Relaxed structures from a DFT study of interstitial Fe in HfZrO4 (P-1)

They can include metastable forms and reference structures, such as a clean host or a free molecule. Learned potentials proposed many of the starting structures, and made any amorphous part.

A periodic cell (FeHf24O96Zr24, charge +4, atomic moments summing to 3.8 μB), relaxed in r2SCAN:
145
Lattice="4.2063 -10.4216 -5.2528 -4.2767 -10.3946 5.2606 -6.9153 -0.0147 -10.4522" pbc="T T T"
Zr -3.659 -10.683 -14.171
O -2.519 -9.11 -13.02
O -4.329 -11.319 -12.252
O -4.277 -6.091 -12.259
Zr -1.008 -10.343 -11.978
Hf -3.149 -7.626 -11.561
Hf -3.182 -12.839 -11.544
O -4.841 -8.703 -11.268
O -4.866 -13.906 -11.241
O -6.773 -16.919 -10.576
O -6.692 -11.725 -10.553
O -1.6 -11.726 -10.57
O -6.67 -6.496 -10.554
O -6.672 -1.3 -10.549
O -1.966 -9.159 -10.383
O -3.857 -6.979 -9.661
O -3.891 -12.19 -9.631
Hf -5.939 -18.441 -9.505
O -3.901 -17.507 -9.47
Hf -5.609 -13.251 -9.356
Hf -5.597 -8.034 -9.372
Hf -0.496 -7.987 -9.359
Hf -5.596 -2.837 -9.374
Zr -7.908 -15.834 -8.924
Zr -2.619 -15.729 -8.94
Zr -7.807 -10.667 -8.926
Zr -2.715 -10.649 -8.927
Zr -7.795 -5.426 -8.902
Zr -2.703 -5.435 -8.948
O 0.695 -9.513 -8.752
O -4.43 -9.551 -8.653
O -4.422 -4.343 -8.661
O -4.419 -14.814 -8.643
O -6.256 -17.025 -7.962
O -1.118 -11.78 -7.963
O -1.101 -6.566 -7.977
Fe -3.753 -18.379 -7.888
O -6.243 -11.797 -7.936
O -6.226 -6.586 -7.926
O -6.213 -1.363 -7.939
O -1.611 -9.048 -7.751
O -6.738 -14.288 -7.708
O -1.631 -14.274 -7.736
O -6.74 -9.069 -7.716
O -6.721 -3.855 -7.71
O -3.462 -16.746 -7.103
O 1.703 -11.277 -7.053
O -8.548 -11.292 -6.997
O -3.421 -11.296 -7.012
O -3.408 -6.082 -7.025
O -8.521 -6.099 -6.914
Zr -0.046 -10.203 -6.77
Zr -5.229 -15.386 -6.729
Zr -5.141 -10.203 -6.74
Zr -5.127 -4.987 -6.75
Hf -7.4 -12.808 -6.303
Hf -2.251 -12.804 -6.299
Hf -7.359 -7.663 -6.329
Hf -2.239 -7.595 -6.314
O -3.987 -19.026 -6.211
O 1.111 -8.66 -6.085
O -3.939 -13.971 -6.019
O -9.107 -13.879 -5.997
O -9.14 -8.665 -5.975
O -3.978 -8.653 -6.019
O -3.944 -3.454 -6.039
O -5.815 -16.903 -5.343
O -5.805 -11.723 -5.326
O -0.695 -11.68 -5.339
O -5.877 -6.486 -5.286
O -0.678 -6.478 -5.345
O -0.552 -16.809 -5.237
O -6.302 -14.343 -5.108
O -1.163 -14.316 -5.117
O -6.297 -9.16 -5.108
O -1.186 -9.135 -5.115
O -6.24 -3.918 -5.105
O -1.141 -3.909 -5.122
O -2.994 -17.322 -4.453
O 2.122 -12.177 -4.429
O -8.161 -12.108 -4.401
O -3.024 -12.143 -4.417
O 2.149 -6.989 -4.442
O -2.999 -6.927 -4.412
O -2.981 -1.715 -4.439
Hf -4.715 -13.249 -4.131
Hf 0.403 -13.22 -4.136
Hf -4.695 -7.978 -4.149
Hf 0.4 -8.027 -4.148
Hf -4.661 -2.796 -4.132
Zr -6.881 -10.709 -3.731
Zr -1.822 -10.622 -3.714
Zr -1.769 -5.417 -3.705
Zr -1.8 -15.765 -3.642
O 1.574 -14.761 -3.426
O -3.551 -14.727 -3.402
O 1.553 -9.556 -3.45
O -3.646 -9.542 -3.388
O -8.679 -9.422 -3.391
O -3.502 -4.3 -3.417
O -0.248 -16.975 -2.689
O -0.259 -11.764 -2.727
O -5.365 -11.73 -2.708
O -0.195 -6.566 -2.729
O -5.275 -6.496 -2.638
O -0.741 -19.465 -2.512
O -0.727 -14.257 -2.486
O -5.868 -14.228 -2.488
O -0.746 -9.052 -2.498
O -6.074 -8.876 -2.523
O -0.689 -3.844 -2.498
O -2.579 -16.469 -1.788
O -2.522 -11.259 -1.751
O -7.692 -11.247 -1.795
O -2.471 -6.049 -1.762
Zr -4.304 -15.361 -1.487
Zr 0.865 -15.401 -1.519
Zr -4.191 -10.214 -1.472
Zr 0.846 -10.194 -1.518
Zr 0.88 -4.989 -1.511
Zr -4.165 -4.928 -1.501
Hf -1.464 -18.007 -1.132
Hf -6.506 -12.782 -1.057
Hf -1.354 -12.813 -1.056
Hf -1.326 -7.588 -1.074
Hf -1.319 -2.383 -1.086
O -3.088 -13.861 -0.787
O -3.09 -8.617 -0.78
Hf -6.151 -7.516 -0.825
O -3.043 -3.413 -0.79
O -4.933 -11.663 -0.083
O -0.411 -19.587 0.063
O -0.269 -14.348 0.125
O -5.349 -9.1 0.15
O -0.248 -9.141 0.114
O -0.24 -3.927 0.123
O -2.109 -12.15 0.829
O -2.029 -6.969 0.879
Hf -3.839 -13.207 1.11
Hf -3.719 -8.01 1.192
Zr -6.062 -10.615 1.566
O -2.68 -14.734 1.814
O -2.62 -9.553 1.828
O -4.468 -11.75 2.533
Zr -3.381 -10.222 3.712

A periodic cell (FeHf24O96Zr24, atomic moments summing to 2.1 μB), relaxed in r2SCAN:
145
Lattice="4.2063 -10.4216 -5.2528 -4.2767 -10.3946 5.2606 -6.9153 -0.0147 -10.4522" pbc="T T T"
Zr -3.598 -10.644 -14.167
O -2.512 -9.083 -12.959
O -4.333 -6.139 -12.275
O -4.358 -11.31 -12.217
Zr -0.914 -10.2 -11.985
Hf -3.149 -12.825 -11.551
Hf -3.15 -7.628 -11.533
O -4.874 -13.905 -11.247
O -4.84 -8.775 -11.201
O -6.73 -16.915 -10.559
O -6.665 -11.701 -10.58
O -1.576 -11.704 -10.591
O -6.711 -6.476 -10.576
O -6.673 -1.283 -10.566
O -2.003 -9.128 -10.349
Fe -5.026 -10.705 -9.878
O -3.93 -6.938 -9.678
O -3.915 -17.38 -9.644
O -3.836 -12.289 -9.549
Hf -5.645 -18.443 -9.356
Hf -5.676 -8.037 -9.382
Hf -0.453 -8.026 -9.382
Hf -5.591 -2.817 -9.368
Hf -5.633 -13.345 -9.343
Zr -7.78 -10.592 -8.951
Zr -2.714 -5.45 -8.953
Zr -7.872 -15.869 -8.92
Zr -2.715 -15.861 -8.938
Zr -2.613 -10.608 -8.898
Zr -7.834 -5.428 -8.93
O -4.477 -14.832 -8.653
O 0.701 -9.557 -8.686
O -4.432 -4.332 -8.66
O -4.324 -9.407 -8.567
O -6.176 -11.769 -7.992
O -1.113 -6.563 -7.975
O -6.286 -16.992 -7.934
O -1.069 -11.802 -7.945
O -6.264 -6.558 -7.947
O -6.238 -1.363 -7.946
O -6.767 -14.274 -7.708
O -1.647 -14.272 -7.739
O -6.738 -9.049 -7.701
O -1.571 -9.046 -7.725
O -6.735 -3.845 -7.713
O -3.439 -16.502 -7.007
O -8.525 -11.282 -7.025
O -3.402 -11.258 -6.997
O 1.727 -11.283 -7.039
O -8.561 -6.087 -7.008
O -3.424 -6.094 -7.032
Zr -0.008 -10.199 -6.752
Zr -5.177 -15.422 -6.72
Zr -5.143 -10.17 -6.698
Zr -5.148 -4.987 -6.744
Hf -2.268 -18.01 -6.309
Hf -7.396 -12.798 -6.303
Hf -2.267 -12.805 -6.324
Hf -7.383 -7.587 -6.297
Hf -2.242 -7.591 -6.322
O 1.169 -8.665 -6.063
O -3.983 -19.081 -6.025
O -9.109 -13.873 -6.009
O -3.996 -13.877 -6.043
O -9.092 -8.675 -6.001
O -3.951 -8.667 -6.003
O -3.945 -3.473 -6.037
O -0.678 -6.48 -5.363
O -5.854 -16.904 -5.322
O -0.713 -16.88 -5.345
O -5.828 -11.689 -5.334
O -0.699 -11.688 -5.348
O -5.805 -6.489 -5.329
O -6.311 -14.342 -5.096
O -1.176 -14.325 -5.121
O -6.279 -9.13 -5.091
O -1.157 -9.133 -5.144
O -6.268 -3.939 -5.105
O -1.121 -3.92 -5.124
O 2.125 -6.941 -4.459
O -3.021 -17.35 -4.41
O -3.028 -12.162 -4.423
O -8.145 -12.145 -4.404
O 2.116 -12.137 -4.43
O -2.989 -6.94 -4.414
O -2.973 -1.743 -4.425
Hf 0.396 -13.222 -4.157
Hf 0.394 -7.999 -4.179
Hf -4.748 -13.231 -4.132
Hf -4.714 -8.01 -4.121
Hf -4.701 -2.814 -4.138
Zr -1.832 -15.828 -3.708
Zr -6.953 -10.628 -3.683
Zr -1.853 -10.63 -3.743
Zr -1.806 -5.403 -3.718
O 1.587 -9.498 -3.458
O -3.57 -14.737 -3.432
O 1.566 -14.723 -3.434
O -8.687 -9.534 -3.398
O -3.573 -9.546 -3.439
O -3.538 -4.316 -3.431
O -0.261 -11.757 -2.759
O -0.253 -16.966 -2.732
O -5.37 -11.764 -2.716
O -5.342 -6.556 -2.709
O -0.22 -6.535 -2.749
O -0.787 -8.999 -2.576
O -0.746 -19.46 -2.492
O -5.876 -14.253 -2.479
O -0.741 -14.245 -2.5
O -5.857 -9.046 -2.476
O -0.697 -3.833 -2.502
O -2.555 -16.478 -1.79
O -7.671 -11.279 -1.768
O -2.536 -11.264 -1.794
O -2.534 -6.027 -1.804
Zr 0.751 -10.161 -1.637
Zr -4.286 -15.378 -1.512
Zr 0.834 -15.396 -1.528
Zr -4.272 -10.178 -1.501
Zr -4.259 -4.96 -1.504
Zr 0.879 -4.975 -1.527
Hf -1.382 -17.998 -1.086
Hf -6.502 -12.791 -1.061
Hf -1.378 -12.785 -1.079
Hf -1.384 -7.558 -1.113
Hf -1.324 -2.378 -1.083
O -3.087 -13.854 -0.806
O -3.116 -8.622 -0.827
O -3.055 -3.441 -0.795
O -4.926 -11.676 -0.095
O -0.405 -9.041 0.028
O -0.297 -19.537 0.126
O -0.297 -14.358 0.111
O -5.396 -9.119 0.145
O -0.245 -3.908 0.118
O -2.089 -12.134 0.806
O -2.131 -6.895 0.795
Hf -3.817 -13.198 1.104
Hf -3.819 -8.006 1.102
Zr -6.049 -10.622 1.545
O -2.666 -14.72 1.815
O -2.635 -9.492 1.811
O -4.453 -11.746 2.52
Zr -3.355 -10.171 3.718

A periodic cell (FeHf24O96Zr24, charge -2), relaxed in r2SCAN:
145
Lattice="4.2063 -10.4216 -5.2528 -4.2767 -10.3946 5.2606 -6.9153 -0.0147 -10.4522" pbc="T T T"
Zr -3.514 -10.589 -14.171
O -2.561 -9.041 -12.927
O -4.307 -11.294 -12.253
O -4.325 -6.11 -12.28
Zr -0.92 -10.198 -12.037
Hf -3.132 -7.598 -11.561
Hf -3.15 -12.814 -11.545
O -4.882 -13.871 -11.274
O -4.858 -8.676 -11.261
O -6.772 -16.858 -10.592
O -6.716 -11.693 -10.582
O -1.578 -11.709 -10.553
O -6.698 -6.505 -10.572
O -6.574 -1.307 -10.501
O -2.048 -9.143 -10.351
O -3.931 -17.339 -9.696
O -3.904 -12.161 -9.653
O -3.881 -6.966 -9.646
Hf -5.702 -18.511 -9.466
Hf -5.629 -13.225 -9.37
Hf -0.462 -8.053 -9.394
Hf -5.608 -8.04 -9.373
Hf -5.602 -2.956 -9.34
Zr -2.745 -15.866 -8.96
Zr -2.7 -10.64 -8.95
Zr -7.86 -15.851 -8.941
Zr -7.846 -10.645 -8.945
Zr -7.839 -5.45 -8.93
Zr -2.668 -5.462 -8.946
O -4.464 -14.74 -8.665
O 0.7 -9.56 -8.68
O -4.44 -9.547 -8.665
O -4.422 -4.43 -8.651
O -6.297 -16.975 -7.967
O -6.242 -11.771 -7.967
O -1.119 -11.774 -7.962
O -6.241 -6.589 -7.95
O -1.097 -6.581 -7.975
O -6.198 -1.459 -7.899
O -6.769 -14.259 -7.716
O -1.629 -14.258 -7.737
O -6.755 -9.07 -7.728
O -1.609 -9.067 -7.738
O -6.728 -3.904 -7.709
O -8.566 -11.364 -7.077
O -3.453 -16.502 -7.034
O -3.426 -11.287 -7.028
O 1.709 -11.28 -7.031
O -3.393 -6.097 -7.009
O -8.518 -6.005 -7.012
Zr -5.184 -15.408 -6.754
Zr -0.022 -10.19 -6.761
Zr -5.17 -10.19 -6.744
Zr -5.13 -5.005 -6.723
Hf -2.281 -18.014 -6.32
Hf -7.397 -12.817 -6.304
Hf -2.268 -12.803 -6.324
Hf -7.38 -7.573 -6.316
Hf -2.234 -7.609 -6.317
O -9.187 -8.444 -6.18
O 1.113 -8.623 -6.094
O -3.983 -19.08 -5.987
O -9.119 -13.919 -6
O -3.984 -13.882 -6.044
O -3.948 -8.682 -6.036
O -3.951 -3.461 -6.044
O -0.712 -16.893 -5.363
O -5.824 -11.699 -5.361
O -0.691 -11.688 -5.353
O -0.69 -6.47 -5.358
O -5.832 -16.901 -5.333
O -5.785 -6.477 -5.332
O -6.297 -14.36 -5.105
O -1.156 -14.326 -5.129
O -6.273 -9.094 -5.136
O -1.157 -9.136 -5.118
O -6.271 -3.929 -5.1
O -1.134 -3.92 -5.119
O 2.15 -12.145 -4.454
O 2.093 -6.894 -4.477
O -3.025 -17.346 -4.414
O -3.015 -12.152 -4.427
O -2.991 -6.956 -4.412
O -2.963 -1.756 -4.404
O -8.099 -12.307 -4.338
Hf 0.431 -13.203 -4.169
Fe -9.412 -10.776 -4.181
Hf 0.423 -8.016 -4.164
Hf -4.752 -13.212 -4.136
Hf -4.718 -8.026 -4.135
Hf -4.699 -2.805 -4.135
Zr -1.837 -15.82 -3.724
Zr -6.98 -10.602 -3.703
Zr -1.818 -10.633 -3.715
Zr -1.804 -5.424 -3.718
O 1.562 -14.736 -3.469
O -3.575 -14.72 -3.44
O -3.545 -9.54 -3.437
O 1.587 -9.487 -3.44
O -3.539 -4.341 -3.442
O -8.549 -9.301 -3.287
O -0.251 -16.95 -2.756
O -5.327 -11.786 -2.698
O -0.223 -11.758 -2.749
O -0.226 -6.563 -2.743
O -5.352 -6.55 -2.727
O -0.767 -19.442 -2.54
O -5.886 -14.261 -2.481
O -0.736 -14.241 -2.509
O -0.734 -9.051 -2.506
O -5.821 -9.03 -2.481
O -0.712 -3.849 -2.501
O -2.57 -16.443 -1.817
O -2.531 -11.276 -1.799
O -2.522 -6.073 -1.789
O -7.638 -11.248 -1.727
Zr -4.29 -15.372 -1.508
Zr 0.841 -15.378 -1.531
Zr -4.281 -10.189 -1.516
Zr 0.885 -10.177 -1.548
Zr -4.254 -4.973 -1.515
Zr 0.869 -4.995 -1.544
Hf -1.4 -17.986 -1.127
Hf -6.5 -12.774 -1.066
Hf -1.37 -12.789 -1.093
Hf -1.359 -7.601 -1.089
Hf -1.316 -2.363 -1.063
O -3.096 -13.858 -0.8
O -3.078 -8.666 -0.804
O -3.046 -3.438 -0.827
O -4.923 -11.674 -0.075
O -0.499 -19.43 0.047
O -0.284 -14.31 0.115
O -5.395 -9.125 0.124
O -0.259 -9.124 0.098
O -0.27 -3.948 0.103
O -2.129 -12.14 0.79
O -2.107 -6.946 0.815
Hf -3.846 -13.205 1.116
Hf -3.827 -8.033 1.113
Zr -6.033 -10.615 1.566
O -2.675 -14.711 1.816
O -2.633 -9.523 1.791
O -4.471 -11.76 2.559
Zr -3.297 -10.145 3.803

A periodic cell (FeHf24O96Zr24, charge -1, atomic moments summing to 1.1 μB), relaxed in r2SCAN:
145
Lattice="4.2063 -10.4216 -5.2528 -4.2767 -10.3946 5.2606 -6.9153 -0.0147 -10.4522" pbc="T T T"
Zr -3.55 -10.602 -14.184
O -2.523 -9.056 -12.943
O -4.307 -11.293 -12.261
O -4.323 -6.102 -12.271
Zr -0.917 -10.189 -12.009
Hf -3.156 -12.814 -11.553
Hf -3.139 -7.601 -11.564
O -4.882 -13.872 -11.271
O -4.859 -8.68 -11.262
O -6.767 -16.87 -10.585
O -6.719 -11.69 -10.565
O -1.58 -11.703 -10.576
O -6.698 -6.506 -10.568
O -6.625 -1.317 -10.547
O -2.045 -9.143 -10.355
O -3.943 -17.345 -9.684
O -3.904 -12.161 -9.656
O -3.88 -6.97 -9.648
Hf -5.704 -18.495 -9.445
Hf -5.631 -13.226 -9.369
Hf -5.611 -8.036 -9.368
Hf -0.47 -8.041 -9.389
Hf -5.601 -2.951 -9.35
Zr -2.75 -15.864 -8.956
Zr -2.707 -10.642 -8.951
Zr -7.864 -15.849 -8.935
Zr -7.853 -10.627 -8.912
Zr -7.842 -5.45 -8.927
Zr -2.675 -5.459 -8.945
O -4.466 -14.74 -8.663
O 0.682 -9.558 -8.686
O -4.443 -9.549 -8.663
O -4.425 -4.422 -8.653
O -6.298 -16.982 -7.964
O -6.262 -11.775 -7.951
O -1.128 -11.776 -7.968
O -1.101 -6.578 -7.972
O -6.245 -6.58 -7.949
O -6.191 -1.423 -7.937
O -6.772 -14.259 -7.716
O -1.634 -14.263 -7.737
O -6.748 -9.06 -7.717
O -1.618 -9.065 -7.737
O -6.732 -3.888 -7.712
O -3.455 -16.501 -7.029
O -8.552 -11.272 -6.959
O -3.431 -11.29 -7.028
O 1.7 -11.282 -7.04
O -3.401 -6.097 -7.011
O -8.537 -6.038 -7.011
Zr -5.187 -15.408 -6.754
Zr -0.031 -10.191 -6.759
Zr -5.166 -10.189 -6.74
Zr -5.138 -5.007 -6.726
Hf -2.282 -18.008 -6.319
Hf -7.392 -12.814 -6.304
Hf -2.268 -12.805 -6.322
Hf -7.388 -7.579 -6.306
Hf -2.238 -7.606 -6.315
O 1.107 -8.625 -6.09
O -9.158 -8.532 -6.117
O -3.989 -19.081 -6.001
O -9.121 -13.895 -6.005
O -3.986 -13.884 -6.039
O -3.958 -8.677 -6.031
O -3.955 -3.466 -6.043
O -0.716 -16.893 -5.358
O -0.696 -11.689 -5.353
O -0.694 -6.47 -5.353
O -5.838 -16.902 -5.333
O -5.812 -11.696 -5.344
O -5.797 -6.486 -5.329
O -6.301 -14.355 -5.107
O -1.165 -14.329 -5.124
O -6.28 -9.124 -5.114
O -1.166 -9.136 -5.114
O -6.275 -3.931 -5.101
O -1.142 -3.917 -5.119
O 2.135 -12.148 -4.452
O 2.091 -6.899 -4.47
O -3.028 -17.349 -4.414
O -3.016 -12.152 -4.422
O -2.996 -6.953 -4.411
O -2.979 -1.752 -4.415
O -8.064 -12.288 -4.321
Fe -9.427 -10.806 -4.277
Hf 0.416 -13.207 -4.16
Hf 0.414 -8.017 -4.158
Hf -4.742 -13.226 -4.137
Hf -4.715 -8.022 -4.132
Hf -4.709 -2.812 -4.137
Zr -1.843 -15.817 -3.719
Zr -6.886 -10.621 -3.658
Zr -1.816 -10.635 -3.71
Zr -1.808 -5.423 -3.714
O 1.559 -14.735 -3.458
O -3.578 -14.725 -3.433
O -3.549 -9.543 -3.429
O 1.585 -9.493 -3.439
O -3.543 -4.335 -3.438
O -8.54 -9.365 -3.336
O -0.258 -16.947 -2.751
O -5.318 -11.785 -2.687
O -0.225 -11.758 -2.737
O -5.356 -6.557 -2.722
O -0.228 -6.559 -2.739
O -0.795 -19.429 -2.543
O -5.886 -14.258 -2.48
O -0.741 -14.24 -2.501
O -5.82 -9.042 -2.471
O -0.734 -9.049 -2.497
O -0.715 -3.843 -2.503
O -2.577 -16.435 -1.81
O -2.526 -11.271 -1.781
O -2.527 -6.073 -1.789
O -7.647 -11.254 -1.749
Zr -4.296 -15.369 -1.502
Zr 0.84 -15.379 -1.527
Zr -4.261 -10.185 -1.494
Zr 0.874 -10.179 -1.538
Zr -4.259 -4.973 -1.513
Zr 0.866 -4.992 -1.541
Hf -1.42 -17.97 -1.119
Hf -6.506 -12.787 -1.06
Hf -1.368 -12.788 -1.077
Hf -1.355 -7.593 -1.085
Hf -1.337 -2.373 -1.072
O -3.099 -13.849 -0.79
O -3.077 -8.657 -0.798
O -3.058 -3.447 -0.817
O -4.934 -11.675 -0.077
O -0.5 -19.434 0.039
O -0.286 -14.313 0.118
O -5.399 -9.121 0.125
O -0.267 -9.127 0.115
O -0.269 -3.952 0.102
O -2.122 -12.138 0.834
O -2.113 -6.942 0.815
Hf -3.848 -13.205 1.118
Hf -3.837 -8.013 1.106
Zr -6.061 -10.615 1.55
O -2.68 -14.715 1.818
O -2.66 -9.52 1.802
O -4.485 -11.748 2.539
Zr -3.407 -10.132 3.752

A periodic cell (FeHf24O96Zr24, charge +1, atomic moments summing to 3 μB), relaxed in r2SCAN:
145
Lattice="4.2063 -10.4216 -5.2528 -4.2767 -10.3946 5.2606 -6.9153 -0.0147 -10.4522" pbc="T T T"
Zr -3.606 -10.654 -14.181
O -2.525 -9.076 -12.97
O -4.332 -11.31 -12.256
O -4.316 -6.107 -12.264
Zr -0.931 -10.206 -11.992
Hf -3.154 -12.821 -11.552
Hf -3.147 -7.617 -11.553
O -4.873 -13.9 -11.259
O -4.884 -8.687 -11.254
O -6.738 -16.912 -10.565
O -1.59 -11.706 -10.586
O -6.689 -6.482 -10.563
O -6.681 -1.291 -10.575
O -6.697 -11.713 -10.522
O -2.06 -9.149 -10.354
O -3.929 -17.376 -9.65
O -3.895 -12.176 -9.642
O -3.895 -6.97 -9.645
Hf -5.655 -18.443 -9.365
Hf -5.603 -13.258 -9.354
Hf -5.602 -8.031 -9.359
Hf -0.486 -8.037 -9.386
Hf -5.601 -2.835 -9.359
Zr -7.862 -15.854 -8.914
Zr -2.724 -15.855 -8.942
Zr -2.708 -10.646 -8.942
Zr -7.822 -5.434 -8.927
Zr -2.698 -5.446 -8.934
O -4.457 -14.77 -8.655
Zr -7.693 -10.652 -8.74
O -4.452 -9.565 -8.652
O 0.689 -9.546 -8.683
O -4.43 -4.352 -8.657
O -1.123 -11.781 -7.967
O -1.106 -6.571 -7.968
O -6.236 -1.369 -7.952
O -6.281 -16.989 -7.944
O -6.177 -11.833 -7.875
O -6.246 -6.582 -7.946
O -6.768 -14.286 -7.706
O -1.638 -14.27 -7.732
O -6.708 -9.068 -7.673
O -1.613 -9.061 -7.733
O -6.734 -3.862 -7.716
O -3.451 -16.493 -7.02
O -8.548 -11.314 -6.958
O -3.401 -11.282 -7.002
O 1.708 -11.291 -7.048
O -8.543 -6.097 -7.008
O -3.413 -6.089 -7.016
Zr -0.029 -10.201 -6.765
Zr -5.181 -15.408 -6.732
Zr -5.107 -10.196 -6.686
Zr -5.15 -4.997 -6.739
Hf -2.298 -18 -6.31
Hf -7.372 -12.842 -6.256
Hf -2.258 -12.817 -6.313
Hf -7.375 -7.599 -6.28
Hf -2.233 -7.593 -6.316
O -4.018 -19.076 -6.028
O -9.108 -13.887 -5.99
O -3.988 -13.879 -6.026
O -9.098 -8.682 -6.024
O -3.95 -8.662 -6.018
O 1.165 -8.683 -6.048
O -3.966 -3.477 -6.031
O -5.859 -16.899 -5.324
O -0.713 -16.896 -5.341
O -5.824 -11.693 -5.3
O -0.693 -11.693 -5.344
O -5.806 -6.492 -5.322
O -0.669 -6.489 -5.348
O -6.303 -14.346 -5.086
O -1.171 -14.339 -5.113
O -6.281 -9.136 -5.092
O -1.155 -9.138 -5.115
O -6.28 -3.936 -5.1
O -1.13 -3.928 -5.126
O -3.043 -17.353 -4.414
O -8.148 -12.174 -4.375
O -3.017 -12.158 -4.414
O 2.118 -12.154 -4.438
O -2.987 -6.95 -4.404
O 2.134 -6.956 -4.439
O -2.997 -1.749 -4.418
Hf 0.405 -13.231 -4.151
Hf 0.416 -8.028 -4.15
Hf -4.734 -13.232 -4.124
Hf -4.716 -8.012 -4.124
Hf -4.713 -2.818 -4.13
Zr -1.843 -15.843 -3.709
Zr -6.986 -10.631 -3.702
Zr -1.826 -10.636 -3.733
Zr -1.806 -5.412 -3.722
O -3.56 -14.735 -3.413
O 1.572 -14.745 -3.442
O -3.581 -9.562 -3.434
O -8.713 -9.544 -3.414
O 1.565 -9.547 -3.433
O -3.54 -4.329 -3.431
O -0.25 -16.978 -2.733
O -5.398 -11.767 -2.717
O -0.254 -11.78 -2.717
O -5.343 -6.553 -2.706
O -0.212 -6.555 -2.739
O -0.736 -19.463 -2.511
O -5.871 -14.257 -2.474
O -0.725 -14.285 -2.501
O -0.754 -9.059 -2.478
O -5.919 -9.02 -2.5
O -0.698 -3.837 -2.51
O -2.553 -16.491 -1.786
O -2.588 -11.355 -1.81
O -7.679 -11.266 -1.761
O -2.507 -6.027 -1.789
Zr -4.419 -10.2 -1.561
Zr -4.285 -15.389 -1.498
Zr 0.864 -15.411 -1.522
Zr 0.862 -10.203 -1.514
Zr -4.26 -4.969 -1.506
Zr 0.888 -4.963 -1.527
Hf -1.393 -18.008 -1.081
Hf -1.322 -12.875 -1.082
Hf -6.536 -12.805 -1.063
Hf -1.33 -7.513 -1.109
Hf -1.339 -2.385 -1.089
O -3.115 -8.58 -0.879
O -3.066 -13.884 -0.777
O -3.063 -3.449 -0.798
Fe -2.188 -10.237 -0.264
O -4.982 -11.699 -0.104
O -0.303 -19.542 0.111
O -0.278 -14.34 0.121
O -5.412 -9.118 0.125
O -0.325 -9.126 0.132
O -0.251 -3.918 0.112
O -2.141 -12.064 0.783
O -2.112 -6.929 0.8
Hf -3.848 -13.207 1.099
Hf -3.844 -7.985 1.103
Zr -6.074 -10.626 1.539
O -2.655 -14.695 1.822
O -2.611 -9.526 1.766
O -4.467 -11.743 2.512
Zr -3.386 -10.182 3.727
